Relaxed point defects in Sr5SnBi2O12 (P21/c)

Each is one defect in a periodic cell, named by the atoms that it adds and removes. Nearby atoms may have rearranged, and its site needn't be the most stable one. Unless it was free, the lattice is the bulk crystal's, which may come from another functional.

Na in place of one Sr atom (Bi8NaO48Sn4Sr19, charge +1), loosely relaxed in r2SCAN:
80
Lattice="5.8803 5.9811 -8.3165 -5.8803 5.9811 8.3165 11.882 0 0.0819" pbc="T T T"
Bi 8.997 6.013 -8.161
O 14.081 5.697 -6.308
Sr 5.92 5.992 -6.195
O 8.497 5.706 -6.084
Sr 11.732 6.213 -6.068
O 4.567 7.765 -4.896
O 10.532 4.665 -4.481
O 9.974 7.736 -4.504
O 4.827 4.661 -4.363
Bi 6.009 2.987 -4.094
Sn 8.94 5.983 -4.072
Sr 14.778 6.112 -4.074
Bi 11.809 8.938 -4.097
Bi 5.988 8.944 -4.02
O 13.548 4.016 -3.785
O 7.72 4.31 -3.657
O 12.605 7.075 -3.685
O 7.201 7.217 -3.745
O 11.296 9.442 -2.177
Sr 2.935 2.847 -2.059
O 11.31 3.094 -2.088
Sr 6.019 5.655 -2.07
O 9.369 6.191 -2.065
Sr 8.891 2.727 -1.98
O 5.475 3.083 -1.966
Sr 8.915 8.797 -2.01
O 5.34 9.205 -2.03
O 3.677 6.343 -1.929
Sr 2.822 8.777 -1.867
Sr 11.907 5.556 -1.805
O 7.041 7.287 -0.451
O 7.49 10.265 -0.505
O 7.032 1.269 -0.387
O 7.604 4.243 -0.395
O 1.792 10.504 -0.363
O 1.935 4.318 -0.349
O 1.404 7.171 -0.319
Bi 3.079 5.986 0.01
Sn 5.951 8.974 0.049
Bi 8.75 0.031 0.065
O 1.348 1.363 0.145
Sn 5.98 2.992 0.072
Na 11.719 3.086 0.063
Bi 8.799 6.046 0.057
Sr 11.819 8.999 0.087
O 9.822 1.777 0.231
O 4.804 4.692 0.428
O 10.539 4.966 0.397
O 9.772 7.835 0.38
O 10.475 10.911 0.407
O 4.277 7.776 0.479
O 4.751 10.645 0.456
O 4.338 1.75 0.571
O 1.107 2.068 1.435
O 8.234 5.772 2.008
Sr 0.02 6.318 2.024
O 6.464 2.808 2.083
Sr 3.116 3.316 2.068
Sr 9.033 3.3 2.058
O 2.546 5.875 2.148
O 6.419 8.81 2.088
Sr 5.863 6.254 2.159
Sr 3.093 9.184 2.18
O 0.681 8.861 2.251
Sr 8.948 9.24 2.306
O -0.883 4.632 3.624
O 4.658 4.711 3.704
O 4.152 7.677 3.834
O -1.497 7.751 3.814
Sr -2.963 5.891 4.204
Sn 3.026 5.967 4.177
Bi 5.92 8.91 4.255
O 7.843 3.749 4.44
O 1.873 4.154 4.419
O 6.903 7.112 4.568
O 1.36 7.188 4.586
Sr 0.066 5.828 6.242
O 3.377 6.031 6.207
O -2.373 6.376 6.489
Sr 5.862 5.965 6.567

Na in place of one Sr atom (Bi8NaO48Sn4Sr19, charge +3), loosely relaxed in r2SCAN:
80
Lattice="5.8803 5.9811 -8.3165 -5.8803 5.9811 8.3165 11.882 0 0.0819" pbc="T T T"
O 14.21 5.863 -6.38
Sr 5.947 6.432 -6.354
O 8.462 5.787 -6.213
Sr 11.746 6.3 -6.176
O 5.108 4.896 -4.592
O 10.553 4.724 -4.491
O 10.052 7.632 -4.532
O 4.297 7.863 -4.458
Sn 8.841 5.955 -4.194
Sr 2.931 5.787 -4.145
O 7.725 4.237 -3.92
O 12.925 7.278 -3.875
O 7.279 7.264 -3.759
O 13.052 4.169 -3.138
Sr 8.554 2.746 -2.247
Sr 6.007 5.78 -2.213
Sr 2.991 8.727 -2.202
Sr 8.774 8.658 -2.151
O 11.194 9.019 -2.159
O 9.302 5.993 -2.12
Sr 2.887 2.683 -1.966
O 5.462 3.152 -2.043
Sr 11.835 6.065 -1.995
O 3.678 6.292 -1.95
O 5.518 9.133 -2.016
O 7.511 4.239 -0.574
O 10.286 3.048 -0.479
O 7.163 1.345 -0.445
O 7.197 7.344 -0.416
O 7.707 10.143 -0.386
O 1.369 1.035 -0.333
O 1.436 7.079 -0.303
O 2.103 10.118 -0.297
O 2.121 4.255 -0.154
Sn 5.912 3.018 0.001
Bi 8.694 5.888 -0.042
Bi 3.173 5.996 0.003
Sr 0.047 8.977 -0.018
Sn 5.966 8.988 0.02
Bi 3.101 11.901 -0.002
Na 0.46 2.968 0.095
O 10.39 4.32 0.254
O 10.547 10.977 0.328
O 4.326 1.739 0.424
O 4.882 4.747 0.448
O 10.194 7.232 0.38
O 4.92 10.719 0.421
O 10.093 1.947 0.467
O 4.425 7.726 0.573
Sr 9.104 9.165 1.842
O 8.245 5.594 1.918
Sr 0.204 5.949 1.882
O 6.368 2.872 2.042
Sr 3.112 3.274 2.063
O 6.612 8.847 2.098
Sr 2.896 9.125 2.053
O 0.708 2.914 2.217
O 2.694 5.951 2.183
Sr 5.864 6.186 2.202
O 0.466 8.474 2.218
Sr 8.858 3.169 2.379
O -0.971 4.782 3.811
O 4.642 4.764 3.859
O 4.107 7.831 3.93
O -1.972 8.3 3.938
Bi -0.023 9.007 4.122
Bi 5.893 8.994 4.069
Bi 0.115 3.045 4.158
Bi 5.87 2.985 4.185
Sn 2.981 6.002 4.214
Sr 8.943 6.106 4.161
O 7.535 4.16 4.559
O 1.846 4.333 4.633
O 1.29 7.224 4.6
O 6.841 7.297 4.695
Sr 0.085 5.72 6.205
O 3.528 6.272 6.242
O -2.273 6.182 6.347
Sr 6.052 5.645 6.356
Bi 2.889 5.981 8.265

Na in place of one Sr atom (Bi8NaO48Sn4Sr19, atomic moments summing to 0.9 μB), loosely relaxed in r2SCAN:
80
Lattice="5.8803 5.9811 -8.3165 -5.8803 5.9811 8.3165 11.882 0 0.0819" pbc="T T T"
O 4.759 4.768 -6.399
O 13.906 5.639 -6.357
Na 6.319 6.462 -6.304
O 8.512 5.844 -6.167
Sr 11.624 6.26 -6.105
O 10.459 4.711 -4.52
Sr 3.132 5.856 -4.38
O 10.05 7.69 -4.422
O 4.205 8.001 -4.404
Bi 11.718 2.991 -4.054
Sn 8.846 5.996 -4.113
Bi 11.824 8.935 -4.041
O 12.963 7.216 -3.775
O 13.373 4.171 -3.69
O 7.609 4.404 -3.716
O 7.21 7.251 -3.663
Sr 2.881 8.576 -2.151
O 11.152 3.27 -2.111
O 9.313 6.096 -2.063
O 11.327 9.143 -2.054
Sr 2.916 2.827 -2.036
Sr 8.785 2.796 -1.973
Sr 6.102 5.724 -1.951
Sr 11.912 5.723 -1.999
O 3.655 5.994 -2.009
Sr 8.899 8.696 -1.996
O 5.424 9.088 -1.994
O 5.44 3.216 -1.913
O 1.368 1.059 -0.384
O 6.941 1.253 -0.383
O 1.421 7.06 -0.394
O 7.602 10.171 -0.412
O 7.565 4.262 -0.343
O 7.094 7.301 -0.322
O 2.077 10.182 -0.345
O 1.909 4.248 -0.163
Bi 3.112 5.925 -0.007
Sn 5.911 8.969 0.023
Bi 8.664 0.093 0.083
Sr 11.785 2.838 0.113
Sn 5.903 2.987 0.07
Bi 8.832 6.005 0.07
Sr 0.047 8.995 0.219
O 9.868 7.766 0.322
O 9.604 1.879 0.403
O 10.515 4.869 0.427
O 4.282 7.704 0.398
O 4.838 10.703 0.416
O 4.254 1.768 0.545
O 4.81 4.708 0.505
O 10.522 10.984 0.526
Sr 0.29 5.848 1.895
O 8.234 5.822 2.018
Sr 8.724 9.141 2.017
O 6.386 2.846 2.116
O 6.24 8.803 2.095
Sr 3.121 9.215 2.062
Sr 3.099 3.256 2.168
O 2.738 5.789 2.207
Sr 5.826 6.241 2.226
O 0.689 2.897 2.26
Sr 8.882 3.34 2.259
O 0.867 8.239 2.309
O 4.712 4.734 3.919
O -0.835 4.857 3.89
O 4.087 7.713 3.883
O -1.902 8.399 3.933
Sr -2.856 6.122 4.143
Bi 0.11 3.016 4.21
Bi 0.182 8.821 4.191
Sn 3.032 5.962 4.292
O 7.626 4.14 4.575
O 1.912 4.242 4.637
O 6.898 7.226 4.552
O 1.415 7.161 4.856
Sr 0.097 5.625 6.279
Sr 6.12 5.647 6.308
O 3.566 6.074 6.357
O -2.201 6.347 6.396
Bi -2.799 5.971 8.324

Na in place of one Sr atom (Bi8NaO48Sn4Sr19, charge +2, atomic moments summing to 0.8 μB), loosely relaxed in r2SCAN:
80
Lattice="5.8803 5.9811 -8.3165 -5.8803 5.9811 8.3165 11.882 0 0.0819" pbc="T T T"
Bi 9.092 5.988 -8.185
O 14.091 5.684 -6.299
O 8.502 5.775 -6.126
Sr 5.942 5.867 -6.112
Sr 11.752 6.2 -6.036
O 4.624 7.767 -4.99
O 10.506 4.668 -4.482
O 9.988 7.748 -4.463
O 4.793 4.652 -4.31
Bi 6 2.986 -4.081
Sn 8.942 5.997 -4.074
Sr 14.792 6.155 -4.089
Bi 11.837 8.95 -4.079
Bi 5.975 8.951 -4.006
O 13.508 4.073 -3.771
O 7.191 7.216 -3.812
O 7.695 4.345 -3.693
O 12.613 7.086 -3.658
O 11.317 9.478 -2.178
Sr 3.004 2.905 -2.126
O 11.282 3.063 -2.103
Sr 6.011 5.67 -2.06
O 9.354 6.19 -2.063
Sr 8.853 2.751 -1.993
O 5.513 3.097 -1.951
Sr 8.933 8.803 -1.999
O 5.309 9.167 -2.029
O 3.608 6.222 -1.908
Sr 11.898 5.548 -1.828
Sr 2.809 8.72 -1.821
O 7.5 10.245 -0.494
O 7.006 1.246 -0.363
O 7.596 4.248 -0.375
O 7.042 7.278 -0.442
O 1.378 7.129 -0.276
O 1.806 10.548 -0.346
O 1.915 4.229 -0.239
Na 11.6 3.114 0.017
Bi 8.743 0.03 0.077
O 1.305 1.341 0.052
Sn 5.986 2.985 0.082
Bi 3.054 5.947 0.055
Bi 8.801 6.053 0.056
Sn 5.956 8.954 0.053
Sr 11.825 9.009 0.067
O 9.801 1.783 0.206
O 10.535 4.977 0.39
O 9.789 7.835 0.378
O 10.486 10.933 0.422
O 4.792 4.67 0.46
O 4.264 7.755 0.466
O 4.779 10.615 0.482
O 4.319 1.751 0.604
O 1.179 2.072 1.177
Sr 9.028 3.32 2.042
O 8.257 5.792 2.014
Sr -0.009 6.335 2.009
O 6.451 2.804 2.101
Sr 3.193 3.324 2.137
O 6.412 8.8 2.09
O 2.526 5.857 2.174
Sr 5.883 6.254 2.164
O 0.639 8.959 2.249
Sr 3.083 9.184 2.182
Sr 8.922 9.217 2.305
O -0.866 4.644 3.626
O 4.669 4.724 3.724
O 4.164 7.669 3.825
O -1.507 7.766 3.831
Sr -2.954 5.884 4.22
Sn 3.025 5.978 4.18
Bi 5.917 8.919 4.243
O 7.892 3.708 4.449
O 1.867 4.155 4.447
O 6.93 7.142 4.561
O 1.374 7.224 4.567
Sr 0.132 5.804 6.203
O 3.331 6.031 6.207
Sr 5.803 6.001 6.508
O -2.305 6.412 6.485

Na in place of one Sr atom (Bi20NaO120Sn10Sr49, charge -1), relaxed in r2SCAN:
200
Lattice="11.882 -5.9811 0.0819 -5.8803 -11.9622 8.3165 -6.0017 -11.9622 -8.3984" pbc="T T T"
Sn -0.058 -14.949 -8.353
O 2.223 -18.199 -6.399
Sr 5.858 -17.518 -6.388
O 0.44 -15.111 -6.319
Sr -2.922 -14.675 -6.323
Sr 3.03 -14.667 -6.294
Sr -0.14 -17.674 -6.225
O -5.274 -15.255 -6.163
O -3.502 -12.107 -6.239
Sr -0.131 -11.698 -6.24
O 6.469 -15.089 -6.13
O -1.357 -13.203 -4.652
O -1.353 -19.195 -4.643
O -1.879 -16.233 -4.624
O -7.609 -15.971 -4.574
O -1.9 -10.238 -4.648
O 5.032 -19.114 -4.539
O 4.25 -15.963 -4.467
O 4.993 -13.126 -4.438
Sr 2.93 -23.918 -4.152
Bi -0.142 -20.982 -4.161
Sr 2.949 -17.951 -4.163
Sn -3.001 -17.944 -4.198
Bi -0.129 -14.977 -4.194
Bi -5.861 -14.906 -4.236
Sn -3.011 -11.952 -4.217
Sr 2.927 -11.959 -4.16
Bi -0.158 -8.997 -4.201
Sn -2.999 -5.977 -4.195
Bi 6.003 -14.902 -4.148
O 0.847 -22.755 -3.775
O 1.606 -19.917 -3.823
O -4.124 -19.655 -3.773
O -4.649 -16.692 -3.753
O 0.883 -16.744 -3.835
O 1.588 -13.9 -3.795
O -4.113 -13.67 -3.783
O 0.861 -10.76 -3.844
O -4.65 -10.684 -3.788
O 1.586 -7.934 -3.825
O 7.755 -13.661 -3.706
O 7.245 -10.708 -3.642
O -2.5 -23.78 -2.157
O -0.73 -20.632 -2.233
Sr -5.863 -18.213 -2.171
O -2.534 -17.774 -2.157
O -0.72 -14.698 -2.249
Sr -5.853 -12.214 -2.193
O -2.544 -11.788 -2.173
O -0.72 -8.725 -2.248
O -2.523 -5.818 -2.156
Sr -9.032 -21.221 -2.102
Sr -3.081 -21.213 -2.074
Sr 2.962 -21.224 -2.09
O -6.443 -20.777 -2.078
Sr -3.086 -15.219 -2.082
Sr 2.971 -15.231 -2.117
O -6.412 -14.773 -2.093
Sr -0.035 -12.244 -2.058
Sr 6.014 -12.223 -2.081
Sr 2.966 -9.251 -2.111
Sr -3.094 -9.232 -2.088
Sr -0.023 -6.278 -2.059
Sr -0.031 -18.213 -2.049
O -8.226 -17.69 -1.997
O 5.477 -14.789 -1.998
Sr 8.813 -9.223 -1.992
O 5.472 -8.808 -1.991
Sr 0.022 -24.352 -1.926
O 3.657 -17.686 -1.916
O 3.645 -11.698 -1.906
O 3.665 -5.723 -1.914
O -4.301 -25.672 -0.491
O -4.812 -22.647 -0.465
O -4.296 -19.689 -0.493
O -4.826 -16.662 -0.468
O -4.294 -13.702 -0.494
O -4.828 -10.683 -0.469
O -10.523 -22.81 -0.368
O 7.589 -13.705 -0.404
O 7.061 -10.682 -0.376
O 7.587 -7.725 -0.394
O 7.071 -4.689 -0.376
O 1.973 -25.671 -0.295
O 1.361 -22.858 -0.332
O 2.058 -19.731 -0.315
O 1.34 -16.907 -0.33
O 2.07 -13.759 -0.313
O 1.334 -10.938 -0.316
O 2.06 -7.771 -0.322
O 1.345 -4.948 -0.346
O 2.047 -1.771 -0.324
Bi -8.804 -17.977 -0.055
Na -0.001 -26.917 0.003
Bi -8.817 -23.936 -0.046
Bi -3.066 -23.914 -0.035
Sn -5.945 -20.939 -0.043
Sr -0.005 -20.938 0.007
Bi 3.082 -17.971 0.028
Bi -3.086 -17.916 -0.026
Sn 5.941 -14.953 0.042
Sn -5.943 -14.949 -0.048
Sr 0.002 -14.948 0.001
Bi 3.082 -11.993 0.037
Bi -3.082 -11.932 -0.035
Sr -0.004 -8.977 0.001
Sn 5.942 -8.976 0.05
Bi 3.085 -6.01 0.028
Sr 0.004 -2.988 -0.005
Bi 8.799 -11.936 0.056
Bi 8.803 -5.949 0.057
O -1.974 -28.16 0.297
O -1.36 -25.041 0.288
O -2.047 -22.156 0.327
O -1.346 -18.977 0.348
O -2.061 -16.155 0.324
O -1.335 -12.988 0.319
O -2.071 -10.166 0.315
O -1.341 -7.018 0.333
O -2.058 -4.195 0.317
O -7.07 -25.203 0.385
O -7.582 -22.178 0.411
O -7.071 -19.236 0.378
O -7.587 -16.201 0.395
O 10.519 -7.05 0.417
O 4.82 -19.225 0.459
O 4.292 -16.201 0.487
O 4.827 -13.242 0.471
O 4.293 -10.223 0.496
O 4.825 -7.263 0.47
O 4.295 -4.236 0.495
O -3.641 -24.191 1.91
Sr -8.903 -20.689 1.94
O -3.665 -18.202 1.916
O -3.646 -12.228 1.908
Sr 0.052 -23.768 1.985
O -5.456 -21.101 1.992
O -5.473 -15.118 1.993
O 8.224 -12.221 2
Sr -2.96 -20.659 2.107
Sr 3.069 -20.684 2.075
Sr -6.037 -17.674 2.083
Sr 0.023 -17.647 2.06
O 6.404 -15.118 2.082
Sr -2.967 -14.675 2.114
Sr 3.093 -14.694 2.09
Sr 0.034 -11.681 2.061
O 6.411 -9.153 2.095
Sr -2.972 -8.694 2.119
Sr 3.085 -8.707 2.084
Sr 0.03 -5.713 2.051
O 2.555 -24.078 2.166
O 0.701 -21.265 2.248
O 2.522 -18.107 2.157
Sr 5.867 -17.683 2.164
O 2.543 -12.137 2.176
Sr 5.852 -11.712 2.195
Sr 8.919 -8.683 2.173
O 2.533 -6.152 2.159
O 0.72 -15.2 2.25
O 0.719 -9.227 2.251
O -7.232 -19.184 3.677
O 4.636 -19.199 3.725
O -7.757 -16.227 3.71
O -0.875 -19.153 3.825
O 4.126 -16.245 3.79
O -1.586 -15.992 3.827
O -0.861 -13.165 3.847
O 4.649 -13.241 3.792
O 4.112 -10.256 3.785
O -1.589 -10.025 3.797
O -0.884 -7.181 3.836
O -1.637 -21.947 3.865
Bi -6.014 -14.96 4.136
Bi 0.134 -20.927 4.182
Sr -2.941 -17.944 4.159
Sn 2.998 -17.948 4.197
Bi 5.878 -15.005 4.233
Bi 0.157 -14.928 4.204
Sr -2.928 -11.966 4.162
Sn 3.01 -11.973 4.219
Bi 0.128 -8.948 4.196
O -4.994 -10.8 4.439
O -5.007 -16.735 4.494
O -4.244 -13.941 4.453
O 1.876 -19.661 4.609
O 1.351 -16.704 4.641
O 7.632 -13.944 4.551
O 1.9 -13.687 4.65
O 1.356 -10.722 4.654
O -6.582 -14.621 6.07
Sr 0.156 -18.214 6.235
O 3.445 -17.79 6.234
Sr -2.921 -15.228 6.211
O 5.414 -14.82 6.215
Sr 0.13 -12.227 6.242
O -0.425 -14.786 6.327
Sr -5.934 -12.117 6.333
Sr 3.022 -15.199 6.378
O -2.241 -11.697 6.408
